Relaxed point defects in SnO7B4 (Pmn21)

Each is one defect in a periodic cell, named by the atoms that it adds and removes. Nearby atoms may have rearranged, and its site needn't be the most stable one. Unless it was free, the lattice is the bulk crystal's, which may come from another functional.

O in place of one Sn atom (B40O71Sn9, charge -1, atomic moments summing to 0.9 μB), loosely relaxed in r2SCAN:
120
Lattice="0 -4.4513 8.4731 0 8.9027 4.2365 -10.8724 -4.4513 0" pbc="T T T"
O -6.858 -3.326 1.495
O -8.503 -1.635 1.494
O -4.024 1.138 1.486
O -9.124 -3.947 1.799
O -1.758 0.503 1.795
O -0.002 3.336 1.901
B -8.134 -3.043 2.075
B -2.746 1.411 2.071
B -1.359 -0.759 2.189
B -9.408 -0.711 2.256
O -0.005 1.991 2.284
B -1.466 3.745 2.254
Sn -5.429 -1.542 2.373
O -9.394 -5.482 3.611
O -7.816 -2.806 3.606
O -3.061 -2.808 3.588
O -9.302 -0.954 3.65
O -1.482 -1.036 3.609
O -3.051 1.649 3.605
O -7.773 1.656 3.579
O -9.381 3.389 3.613
O -1.571 3.503 3.649
O -3.094 6.108 3.581
O -5.445 5.658 3.847
O -5.438 -3.274 3.877
O -5.417 1.2 3.88
O -6.941 -0.645 3.997
O -3.861 -0.628 3.99
O -3.931 3.81 4
O -7.015 3.849 4.051
B -8.115 -1.443 4.224
B -2.697 -1.442 4.206
B -8.161 3.007 4.225
B -2.755 3.009 4.224
B -2.713 7.455 4.224
B -6.776 -3.697 4.335
B -4.096 -3.688 4.338
B -6.738 0.754 4.331
B -4.089 0.754 4.333
B -6.774 5.247 4.335
B -4.131 5.212 4.321
Sn -0.005 1.55 4.548
Sn -0.002 6.112 4.481
O -8.505 -6.102 5.708
O -6.941 -3.469 5.738
O -3.928 -3.444 5.737
O -8.466 -1.658 5.717
O -2.373 -1.654 5.709
O -6.927 0.981 5.734
O -3.938 0.991 5.743
O -8.511 2.715 5.691
O -2.411 2.794 5.719
O -3.957 5.439 5.729
O -2.369 7.168 5.688
O -0.004 -1.185 5.987
O -0.004 3.212 5.978
O -0.003 7.723 5.984
O -9.338 -3.805 6.074
O -1.551 -3.823 6.136
O -9.318 0.588 6.136
O -1.542 0.645 6.08
O -1.565 5.04 6.139
B -8.141 -3.017 6.322
B -2.718 -3.011 6.345
B -8.151 1.398 6.316
B -2.737 1.434 6.328
B -2.73 5.852 6.317
B -9.533 -0.78 6.447
B -9.521 3.692 6.426
B -1.347 3.671 6.449
B -9.556 -5.213 6.466
B -1.325 -0.763 6.467
Sn -5.397 -1.452 6.668
Sn -5.458 2.961 6.658
O -7.831 -7.235 7.832
O -9.369 -5.404 7.848
O -7.825 -2.815 7.824
O -3.056 -2.785 7.828
O -1.513 -0.956 7.848
O -7.826 1.642 7.827
O -3.063 1.636 7.829
O -9.398 -1.06 7.852
O -1.483 3.386 7.853
O -5.447 -3.266 8.066
O -5.451 1.183 8.107
O -7.011 -0.631 8.222
O -7.006 3.814 8.219
O -3.872 3.82 8.219
O -6.99 -5.092 8.256
O -3.872 -5.058 8.275
O -3.898 -0.643 8.257
B -8.171 -1.452 8.449
B -8.185 3.003 8.444
B -8.22 -5.894 8.456
B -2.664 -1.441 8.455
B -2.713 2.998 8.451
B -6.768 -3.694 8.559
B -4.113 -3.652 8.569
B -6.789 0.766 8.578
B -4.12 0.752 8.575
Sn -0.004 1.544 8.716
Sn -0.007 5.999 8.792
O -8.482 -1.642 9.941
O -2.402 2.812 9.943
O -6.908 -3.412 9.957
O -2.375 -1.631 9.966
O -6.951 1.018 9.975
O -3.963 1.026 9.966
O -0.004 3.254 10.229
O -1.591 0.654 10.35
O -9.278 -3.803 10.351
O -9.327 0.628 10.375
B -8.111 -2.983 10.561
B -8.161 1.442 10.585
B -2.766 1.468 10.56
B -9.551 -0.75 10.705
B -1.329 3.702 10.703
Sn -5.428 -1.517 10.871
Sn -5.47 3.002 10.937
O -1.498 3.396 12.086

O in place of one Sn atom (B40O71Sn9, charge -3, atomic moments summing to 0.9 μB), loosely relaxed in r2SCAN:
120
Lattice="0 -4.4513 8.4731 0 8.9027 4.2365 -10.8724 -4.4513 0" pbc="T T T"
O -6.788 -3.274 1.455
O -8.509 -1.657 1.462
O -2.437 -1.693 1.457
O -4.08 1.162 1.463
O -8.948 -4.042 1.681
O -1.831 0.543 1.749
O -0.004 3.486 1.693
B -8.095 -3.05 2.022
B -2.795 1.441 2.047
B -9.549 -0.793 2.22
B -1.435 -0.707 2.192
B -1.322 3.663 2.231
Sn -5.449 -1.537 2.343
B -9.932 -4.599 2.524
O -10.641 -3.485 3.014
O -7.713 1.643 3.535
O -9.411 -5.469 3.637
O -7.825 -2.823 3.568
O -3.109 -2.803 3.586
O -9.404 -1.05 3.618
O -1.562 -1.022 3.608
O -3.081 1.647 3.596
O -9.314 3.392 3.624
O -1.46 3.353 3.624
O -3.085 6.131 3.586
O -5.421 1.176 3.846
O -5.412 5.668 3.8
O -5.454 -3.259 3.862
O -7.005 -0.668 3.9
O -3.905 -0.631 4.04
O -3.843 3.84 3.96
O -6.946 3.872 3.996
B -8.182 -1.471 4.175
B -2.743 -1.446 4.214
B -2.702 2.992 4.209
B -2.725 7.477 4.224
B -6.794 -3.679 4.311
B -4.122 -3.694 4.333
B -6.737 0.707 4.289
B -4.106 0.767 4.332
B -8.076 2.993 4.255
B -4.099 5.227 4.298
B -6.732 5.26 4.297
Sn -10.733 1.853 4.558
Sn -0.045 1.642 4.787
O -8.275 2.636 5.606
O -8.509 -6.115 5.702
O -3.936 -3.462 5.73
O -6.944 -3.441 5.713
O -8.497 -1.658 5.691
O -2.393 -1.673 5.716
O -6.863 0.812 5.719
O -3.975 1.039 5.743
O -2.387 2.795 5.717
O -3.986 5.448 5.713
O -0.018 -1.17 5.975
O -0.071 7.857 6.036
O -9.308 -3.831 6.077
O -1.55 -3.823 6.127
O -9.269 0.633 6.113
O -1.629 0.597 6.108
O -0.008 3.388 6.075
O -1.617 5.094 6.13
B -8.069 1.401 6.238
B -8.145 -3 6.307
B -2.723 -3.032 6.333
B -2.764 1.451 6.342
B -2.768 5.882 6.313
B -9.54 -5.229 6.438
B -1.36 -0.789 6.459
B -9.533 -0.695 6.5
B -1.352 3.764 6.517
Sn -5.435 -1.377 6.66
Sn -5.503 2.987 6.65
O -7.808 -7.232 7.808
O -9.379 -5.424 7.835
O -7.831 -2.801 7.804
O -3.076 -2.785 7.818
O -7.782 1.649 7.801
O -3.06 1.652 7.835
O -9.339 -0.971 7.868
O -1.508 -0.99 7.853
O -1.542 3.48 7.881
O -5.459 -3.264 8.017
O -5.437 1.198 8.095
O -7.004 -5.081 8.231
O -6.965 -0.634 8.237
O -3.887 -0.622 8.245
O -7.007 3.826 8.208
O -3.922 3.808 8.229
O -3.898 -5.044 8.254
B -8.195 3.019 8.379
B -8.22 -5.91 8.454
B -6.772 -3.679 8.523
B -4.14 -3.635 8.545
B -2.676 -1.456 8.467
B -8.172 -1.437 8.455
B -2.712 3.02 8.468
B -6.779 0.782 8.566
B -4.108 0.775 8.574
Sn -10.848 1.579 8.729
Sn -10.869 -3.459 8.858
O -6.881 -3.403 9.917
O -8.458 -1.648 9.939
O -2.396 -1.633 9.953
O -6.94 1.028 9.962
O -3.967 1.045 9.965
O -2.405 2.812 9.956
O -10.864 -1.207 10.288
O -9.231 -3.832 10.361
O -9.317 0.619 10.362
O -1.62 0.629 10.398
B -8.081 -2.996 10.55
B -8.159 1.437 10.566
B -2.761 1.474 10.57
B -9.551 -0.766 10.705
B -1.295 3.704 10.708
Sn -5.445 -1.494 10.853
Sn -5.462 3.03 10.903
O -1.515 3.433 12.103

B in place of one O atom (B41O69Sn10, charge +1), loosely relaxed in r2SCAN:
120
Lattice="0 -4.4513 8.4731 0 8.9027 4.2365 -10.8724 -4.4513 0" pbc="T T T"
O -7.246 -2.994 1.449
B -8.118 -1.833 1.354
O -2.422 -1.654 1.482
O -3.941 1.033 1.513
O -10.846 -1.228 1.812
O -1.561 0.614 1.867
O -9.406 -3.874 2.013
B -2.713 1.436 2.1
B -1.356 -0.78 2.212
B -1.33 3.686 2.242
B -8.353 -3.089 2.436
B -9.565 -0.786 2.356
Sn -5.307 -1.312 2.51
O -9.416 -5.568 3.619
O -3.069 -2.799 3.599
O -1.502 -1.019 3.617
O -7.761 1.694 3.576
O -3.047 1.656 3.606
O -9.355 3.469 3.61
O -1.515 3.46 3.637
O -3.084 6.101 3.599
O -9.406 -1 3.744
O -7.89 -2.845 3.76
O -5.456 -3.262 3.881
O -5.421 1.166 3.859
O -5.469 5.699 3.931
O -7.02 -0.629 3.992
O -3.86 -0.622 4.031
O -3.91 3.821 4
O -7.007 3.901 4.147
B -2.683 -1.46 4.229
B -8.177 3.044 4.238
B -2.715 3.02 4.227
B -6.812 5.293 4.2
B -2.728 7.46 4.215
B -4.116 -3.688 4.337
B -8.188 -1.417 4.321
B -6.77 0.777 4.331
B -6.754 -3.707 4.399
B -4.087 0.781 4.355
B -4.129 5.221 4.356
Sn -0.049 1.444 4.583
Sn -0.026 5.894 4.555
O -8.489 -6.126 5.656
O -3.936 -3.45 5.742
O -2.373 -1.669 5.718
O -6.934 1.022 5.717
O -3.944 1.037 5.747
O -8.528 2.784 5.71
O -2.381 2.8 5.726
O -3.947 5.442 5.75
O -6.896 -3.441 5.787
O -8.457 -1.63 5.78
O -0.002 -1.187 5.949
O -10.87 -1.203 6.023
O -0.041 7.653 5.986
O -9.294 -3.819 6.059
O -1.549 -3.842 6.132
O -9.322 0.621 6.134
O -1.567 0.614 6.141
O -1.559 5.078 6.126
B -2.722 -3.032 6.334
B -8.144 1.432 6.324
B -2.745 5.882 6.335
B -9.542 -5.214 6.388
B -8.125 -3.015 6.352
B -1.319 -0.785 6.446
B -2.73 1.444 6.351
B -9.544 -0.764 6.493
B -9.609 3.603 6.477
B -1.329 3.684 6.472
Sn -5.421 -1.444 6.65
Sn -5.41 2.946 6.678
O -9.361 -5.44 7.773
O -7.83 -2.801 7.838
O -3.029 -2.814 7.843
O -7.786 1.641 7.799
O -3.043 1.648 7.842
O -1.454 -1.061 7.857
O -9.381 -1.009 7.889
O -1.495 3.433 7.872
O -6.919 -4.999 7.993
O -5.411 -3.175 8.12
O -5.408 1.167 8.08
O -3.901 -5.062 8.24
O -6.982 -0.651 8.203
O -3.845 -0.64 8.221
O -7.02 3.831 8.22
O -3.881 3.819 8.232
B -8.089 -5.807 8.275
B -2.685 -1.455 8.45
B -8.175 2.978 8.433
B -6.741 -3.663 8.513
B -8.163 -1.45 8.453
B -6.746 0.743 8.532
B -2.703 3.008 8.463
B -4.098 -3.66 8.571
B -4.082 0.748 8.571
Sn -0.032 -2.913 8.727
Sn -10.865 1.423 8.748
Sn -10.855 -2.974 8.802
O -6.939 -3.534 9.937
O -8.48 -1.694 9.944
O -6.914 0.986 9.914
O -2.361 -1.658 9.955
O -3.926 0.967 9.974
O -2.392 2.787 9.958
O -10.871 -1.222 10.249
O -9.305 0.599 10.29
O -9.28 -3.887 10.412
O -1.541 0.622 10.363
B -8.126 1.42 10.481
B -8.116 -3.042 10.565
B -2.734 1.423 10.573
B -9.533 -0.778 10.684
B -1.333 3.666 10.708
Sn -5.379 3.046 10.838
Sn -5.402 -1.494 10.898
O -7.78 1.669 11.909
O -1.513 3.421 12.103

B in place of one O atom (B41O69Sn10, charge +3), relaxed in r2SCAN:
120
Lattice="0 -4.4513 8.4731 0 8.9027 4.2365 -10.8724 -4.4513 0" pbc="T T T"
O -8.441 -1.667 1.53
O -2.439 -1.659 1.486
O -3.975 0.964 1.486
O -9.192 -3.888 1.84
O -10.862 -1.179 1.755
O -1.588 0.621 1.898
B -5.502 -3.298 2.058
B -2.75 1.427 2.105
B -1.33 -0.745 2.241
B -1.33 3.67 2.227
B -8.413 -2.891 2.26
B -9.588 -0.697 2.272
Sn -5.48 -0.623 2.34
O -5.482 -3.387 3.528
O -7.859 -2.8 3.565
O -3.072 -2.807 3.576
O -9.414 -1.008 3.648
O -1.49 -1.044 3.631
O -3.081 1.645 3.604
O -7.77 1.697 3.619
O -1.488 3.389 3.618
O -3.042 6.078 3.623
O -9.413 -5.51 3.654
O -9.345 3.431 3.655
O -5.386 5.561 3.733
O -5.44 1.087 3.84
O -7.049 -0.59 4.02
O -3.86 -0.617 4.002
O -3.852 3.832 4.042
B -6.859 -3.743 4.247
B -2.702 -1.434 4.223
B -2.69 2.983 4.221
O -6.947 3.86 4.217
B -2.722 7.452 4.22
B -4.032 -3.73 4.264
B -8.208 -1.389 4.258
B -8.15 3.033 4.284
B -4.081 5.225 4.256
B -6.792 0.795 4.371
B -4.083 0.765 4.356
B -6.608 5.249 4.457
Sn -0.011 5.984 4.522
Sn -0.043 1.461 4.59
O -6.891 -3.424 5.635
O -4.012 -3.422 5.65
O -8.505 -1.679 5.708
O -2.397 -1.676 5.706
O -2.376 2.753 5.719
O -4.137 5.532 5.75
O -8.447 -6.14 5.756
O -3.967 1.025 5.759
O -6.906 1.052 5.774
O -8.518 2.759 5.759
O -10.86 -5.682 6.027
O -0.021 3.27 6.003
O -0.01 7.723 6.004
O -9.272 -3.874 6.133
O -1.615 -3.852 6.104
O -9.299 0.592 6.128
O -1.571 0.585 6.129
O -1.699 5.042 6.069
B -8.12 -3.036 6.294
B -2.776 -3.027 6.292
B -8.168 1.417 6.372
B -2.721 1.419 6.354
B -2.754 5.933 6.368
B -9.513 -5.258 6.484
B -9.565 -0.779 6.475
B -1.327 -0.804 6.463
B -9.547 3.632 6.488
B -1.363 3.674 6.457
Sn -5.444 -1.43 6.649
Sn -5.452 2.72 6.591
O -7.792 -2.815 7.807
O -3.099 -2.822 7.804
O -3.053 1.627 7.844
O -9.351 -5.551 7.886
O -9.382 -1.054 7.87
O -1.502 -1.078 7.863
O -7.837 1.611 7.872
O -1.488 3.417 7.862
O -7.725 -7.287 7.972
O -5.447 -3.282 8.063
O -5.443 1.169 8.13
O -6.981 -5.086 8.229
O -3.905 -5.098 8.198
O -6.991 -0.646 8.229
O -3.886 -0.643 8.22
O -7.056 3.796 8.19
O -3.851 3.806 8.207
B -8.125 -5.946 8.481
B -6.786 -3.678 8.526
B -4.11 -3.689 8.522
B -8.163 -1.458 8.451
B -2.731 -1.469 8.454
B -8.193 2.973 8.476
B -2.695 2.992 8.457
B -6.792 0.739 8.588
B -4.085 0.746 8.575
Sn -0.054 -2.868 8.661
Sn -10.866 -2.921 8.773
Sn -0.003 5.915 8.787
O -2.416 -1.677 9.946
O -6.916 -3.471 9.97
O -8.458 -1.654 9.962
O -6.921 0.944 10.012
O -3.937 0.965 9.986
O -2.389 2.769 9.957
O -10.866 -1.187 10.264
O -9.297 -3.8 10.396
O -9.301 0.629 10.429
O -1.557 0.606 10.372
B -8.123 -2.983 10.6
B -8.115 1.402 10.616
B -2.717 1.413 10.564
B -9.533 -0.764 10.736
B -1.345 3.673 10.707
Sn -5.446 3.18 10.832
Sn -5.462 -1.006 10.886
O -1.513 3.421 12.108

B in place of one O atom (B41O69Sn10, charge +5), loosely relaxed in r2SCAN:
120
Lattice="0 -4.4513 8.4731 0 8.9027 4.2365 -10.8724 -4.4513 0" pbc="T T T"
O -6.917 -3.379 1.516
O -8.517 -1.631 1.532
O -2.357 -1.633 1.486
O -3.948 1.083 1.517
O -9.299 -3.813 1.864
O -1.568 0.643 1.875
B -8.126 -3.028 2.126
B -2.742 1.431 2.132
B -1.362 -0.751 2.188
Sn -5.382 -1.583 2.332
B -9.157 -0.683 2.297
B -1.703 3.776 2.295
O -9.412 -5.399 3.627
O -7.846 -2.815 3.625
O -3.002 -2.782 3.596
O -9.632 -1.141 3.578
O -1.451 -0.955 3.63
O -3.035 1.65 3.623
O -7.817 1.732 3.583
O -1.229 3.319 3.57
O -9.413 3.467 3.614
O -3.059 6.186 3.582
O -5.421 -3.284 3.88
O -7.195 -0.57 3.908
O -5.457 1.139 3.872
O -3.693 3.895 3.919
O -5.416 5.638 3.875
O -3.854 -0.641 3.998
O -7.014 3.865 4.02
B -2.701 -1.44 4.241
B -8.153 3.058 4.222
B -2.722 7.512 4.217
B -4.079 -3.693 4.342
B -8.098 -1.535 4.297
B -6.804 0.786 4.33
B -2.802 2.919 4.304
B -0.002 2.987 4.252
B -6.745 5.236 4.344
B -4.079 5.261 4.324
B -6.725 -3.727 4.369
B -4.157 0.704 4.366
Sn -0.001 6.148 4.441
Sn -10.87 -3.911 4.498
O -8.499 -6.102 5.724
O -3.92 -3.448 5.739
O -8.478 -1.668 5.693
O -2.372 -1.652 5.729
O -6.943 1.03 5.727
O -8.513 2.815 5.721
O -2.406 2.784 5.69
O -0.004 3.314 5.679
O -3.942 5.509 5.73
O -6.92 -3.453 5.754
O -3.961 0.992 5.75
O 0.001 -1.121 5.938
O 0 7.777 5.941
O -9.308 -3.848 6.122
O -1.536 -3.816 6.112
O -9.302 0.62 6.079
O -1.569 0.604 6.119
O -1.585 5.067 6.076
B -8.121 -3.054 6.35
B -2.733 -3.004 6.335
B -8.145 1.444 6.331
B -2.761 1.393 6.348
B -2.725 5.901 6.338
B -9.473 -0.746 6.36
B -9.508 3.698 6.421
B -1.409 3.701 6.36
B -9.51 -5.244 6.502
B -1.362 -0.792 6.501
Sn -5.424 -1.459 6.654
Sn -5.464 2.956 6.651
O -7.816 -7.228 7.838
O -7.844 -2.802 7.823
O -3.036 -2.782 7.843
O -9.465 -1.075 7.759
O -3.045 1.645 7.818
O -7.872 1.671 7.83
O -1.415 3.368 7.758
O -9.395 -5.483 7.881
O -1.474 -1.022 7.881
O -5.438 -3.223 8.118
O -5.46 1.185 8.102
O -7.068 -0.609 8.194
O -7.005 3.812 8.239
O -3.806 3.841 8.191
O -6.999 -5.057 8.272
O -3.869 -5.032 8.266
O -3.878 -0.621 8.262
B -8.152 -5.873 8.406
B -8.196 -1.445 8.402
B -2.711 -1.423 8.408
B -2.688 3.001 8.402
B -8.169 3.009 8.475
Sn -10.869 -7.833 8.622
B -6.757 -3.661 8.577
B -4.113 -3.648 8.585
B -6.793 0.768 8.572
B -4.132 0.778 8.58
Sn -0.008 1.598 8.567
Sn -10.869 1.187 8.738
O -8.54 -1.643 9.915
O -2.341 2.807 9.911
O -6.921 -3.36 9.973
O -2.35 -1.623 10.004
O -6.947 1.007 9.97
O -3.952 1.068 9.967
O -0.002 3.283 10.176
O -9.268 -3.848 10.445
O -9.334 0.637 10.355
O -1.601 0.612 10.446
B -8.113 -2.935 10.575
B -8.132 1.448 10.572
B -2.774 1.515 10.566
B -1.338 3.687 10.649
B -9.539 -0.763 10.654
Sn -5.476 -1.554 10.818
Sn -5.444 2.977 10.879
O -1.468 3.472 12.084

B in place of one O atom (B41O69Sn10, charge -1), loosely relaxed in r2SCAN:
120
Lattice="0 -4.4513 8.4731 0 8.9027 4.2365 -10.8724 -4.4513 0" pbc="T T T"
O -2.37 -1.65 1.474
B -8.393 -1.54 1.514
O -3.925 1.008 1.517
O -6.847 -3.606 1.552
O -0.02 3.276 1.803
O -9.271 -3.806 1.882
O -1.549 0.637 1.897
B -2.72 1.438 2.103
B -8.038 -3.005 2.164
B -1.314 -0.749 2.224
B -1.348 3.691 2.238
B -9.541 -0.7 2.316
Sn -5.485 -1.557 2.413
O -9.34 -5.464 3.603
O -3.049 -2.803 3.599
O -1.492 -1.027 3.618
O -7.782 1.656 3.59
O -3.058 1.656 3.602
O -9.358 3.424 3.617
O -1.52 3.454 3.639
O -3.06 6.111 3.596
O -7.81 -2.856 3.701
O -9.43 -0.977 3.775
O -5.427 -3.254 3.901
O -5.432 1.174 3.871
O -5.426 5.656 3.876
O -7.01 -0.647 3.993
O -3.877 -0.637 3.979
O -6.97 3.811 3.967
O -3.897 3.824 4.009
B -2.707 -1.44 4.207
B -8.144 3.002 4.207
B -2.716 3.005 4.23
B -2.711 7.476 4.219
B -4.089 -3.683 4.348
B -8.187 -1.446 4.271
B -6.765 0.749 4.329
B -4.101 0.746 4.337
B -6.75 5.202 4.349
B -4.106 5.232 4.335
B -6.764 -3.686 4.397
Sn -10.828 -2.909 4.507
Sn -10.853 1.491 4.538
O -8.483 -6.129 5.674
O -3.925 -3.446 5.748
O -2.389 -1.646 5.715
O -6.932 0.986 5.728
O -3.928 0.987 5.735
O -8.47 2.794 5.698
O -2.39 2.798 5.721
O -3.936 5.476 5.741
O -6.895 -3.438 5.794
O -8.463 -1.646 5.769
O -0.008 -1.187 5.944
O -10.869 -1.196 6.026
O -10.854 3.28 5.999
O -9.29 -3.827 6.074
O -1.546 -3.812 6.118
O -9.315 0.635 6.133
O -1.551 0.632 6.126
O -1.559 5.074 6.128
B -2.723 -3.006 6.34
B -8.129 1.435 6.323
B -2.729 1.43 6.331
B -2.719 5.895 6.334
B -9.538 -5.226 6.396
B -8.129 -3.014 6.354
B -1.328 -0.758 6.442
B -9.518 3.709 6.448
B -9.536 -0.758 6.487
B -1.332 3.685 6.474
Sn -5.426 -1.445 6.685
Sn -5.458 3.053 6.669
O -7.768 -7.272 7.789
O -9.381 -5.493 7.767
O -7.839 -2.795 7.844
O -3.051 -2.798 7.839
O -7.789 1.651 7.811
O -3.051 1.651 7.835
O -9.369 -0.987 7.885
O -1.48 -1.024 7.851
O -1.501 3.44 7.867
O -6.952 -5.031 8.023
O -5.419 1.182 8.098
O -3.898 -5.069 8.249
O -5.444 -3.197 8.175
O -6.979 -0.635 8.215
O -3.862 -0.629 8.229
O -3.878 3.828 8.231
O -6.951 3.808 8.279
B -8.118 -5.859 8.39
B -2.691 -1.445 8.45
B -8.144 2.997 8.443
B -6.79 -3.698 8.542
B -8.163 -1.435 8.457
B -2.703 3.007 8.453
B -4.113 -3.674 8.597
B -6.744 0.76 8.554
B -4.093 0.765 8.571
Sn -10.788 -7.351 8.804
Sn -10.86 1.484 8.785
Sn -10.846 -3.046 8.863
O -6.911 0.997 9.947
O -7.075 -3.601 9.95
O -8.458 -1.641 9.951
O -2.386 -1.643 9.957
O -3.927 0.991 9.974
O -2.39 2.805 9.953
O -10.87 -1.187 10.237
O -9.302 0.621 10.354
O -1.559 0.639 10.369
O -9.479 -3.663 10.565
B -8.196 -3.007 10.584
B -8.109 1.418 10.564
B -2.737 1.449 10.571
B -9.535 -0.761 10.696
B -1.327 3.698 10.698
Sn -5.427 -1.466 10.939
Sn -5.434 3.003 10.874
O -1.512 3.454 12.091

B in place of one O atom (B41O69Sn10, charge -3), loosely relaxed in r2SCAN:
120
Lattice="0 -4.4513 8.4731 0 8.9027 4.2365 -10.8724 -4.4513 0" pbc="T T T"
O -2.422 -1.665 1.479
B -8.373 -1.622 1.506
O -3.915 1.052 1.499
O -0.029 3.377 1.844
O -1.56 0.596 1.923
Sn -6.137 -1.286 2.035
O -9.336 -3.964 2.069
B -8.143 -3.091 2.148
B -2.689 1.421 2.1
B -1.347 -0.78 2.221
B -9.47 -0.72 2.309
B -1.354 3.712 2.26
O -9.425 -5.674 3.634
O -3.074 -2.81 3.61
O -1.482 -1.08 3.62
O -7.773 1.639 3.589
O -3.047 1.666 3.609
O -9.36 3.408 3.625
O -3.096 6.118 3.606
O -7.825 -2.857 3.725
O -1.531 3.472 3.663
O -9.408 -0.977 3.772
O -5.453 -3.412 3.864
O -5.421 1.184 3.882
O -6.984 3.788 3.912
O -5.444 5.649 3.906
O -6.993 -0.644 4.042
O -3.836 -0.613 4.022
O -3.906 3.817 3.981
B -2.728 -1.433 4.205
B -8.146 2.977 4.2
B -2.73 3.005 4.236
B -2.727 7.479 4.235
B -8.173 -1.455 4.273
B -6.78 5.166 4.314
B -4.117 5.215 4.344
B -6.78 -3.695 4.401
B -4.111 -3.676 4.359
B -6.74 0.748 4.355
B -4.08 0.73 4.354
Sn -10.843 -2.88 4.47
Sn -0.018 5.922 4.543
O -8.468 -6.144 5.683
O -2.359 -1.656 5.731
O -6.918 0.975 5.738
O -8.471 2.752 5.702
O -2.401 2.812 5.732
O -3.932 5.381 5.745
O -6.884 -3.432 5.794
O -3.942 -3.404 5.755
O -8.455 -1.636 5.776
O -3.927 1.002 5.751
O -6.95 5.171 5.759
O -10.859 -5.626 5.961
O -9.274 -3.809 5.995
O -10.871 -1.193 6.022
O -0.023 7.625 6.001
O -1.566 -3.833 6.142
O -9.311 0.624 6.143
O -1.547 0.645 6.112
O -1.562 5.087 6.155
B -8.118 -2.999 6.331
B -8.105 1.411 6.329
B -2.739 1.439 6.343
B -9.512 -5.192 6.369
B -2.717 -2.999 6.353
B -2.773 5.894 6.359
B -9.536 -0.76 6.49
B -1.316 -0.744 6.455
B -9.573 3.574 6.49
B -1.336 3.692 6.483
Sn -5.371 -1.327 6.64
Sn -5.477 3.442 6.664
O -9.301 -5.359 7.739
O -7.845 -2.798 7.83
O -3.016 -2.784 7.844
O -7.772 1.606 7.82
O -9.371 -0.998 7.884
O -1.465 -0.971 7.859
O -3.032 1.64 7.852
O -1.487 3.425 7.872
O -6.899 -4.991 8.013
O -5.409 -3.151 8.131
O -5.404 1.128 8.09
O -3.879 -5.034 8.214
O -6.973 -0.656 8.211
O -3.837 -0.637 8.248
O -7.053 3.802 8.259
O -3.843 3.822 8.267
B -8.096 -5.83 8.41
B -6.745 -3.634 8.483
B -8.162 -1.433 8.45
B -2.64 -1.444 8.464
B -6.711 0.743 8.543
B -8.173 2.921 8.452
B -2.688 2.995 8.463
B -4.086 -3.64 8.576
B -4.1 0.763 8.571
Sn -0.039 5.954 8.757
Sn -10.358 -7.156 8.939
Sn -10.849 -3.091 8.898
O -6.976 -3.474 9.923
O -6.893 0.985 9.936
O -8.453 -1.631 9.951
O -2.353 -1.64 9.971
O -3.942 1.004 9.98
O -2.391 2.804 9.968
O -10.869 -1.189 10.255
O -9.286 0.613 10.357
O -1.587 0.657 10.392
O -9.405 -3.676 10.521
B -8.161 -2.982 10.573
B -8.092 1.405 10.552
B -2.758 1.464 10.58
B -9.539 -0.758 10.705
B -1.323 3.694 10.727
Sn -5.416 2.997 10.849
Sn -5.385 -1.542 10.883
O -7.735 1.643 11.985
O -1.506 3.411 12.111
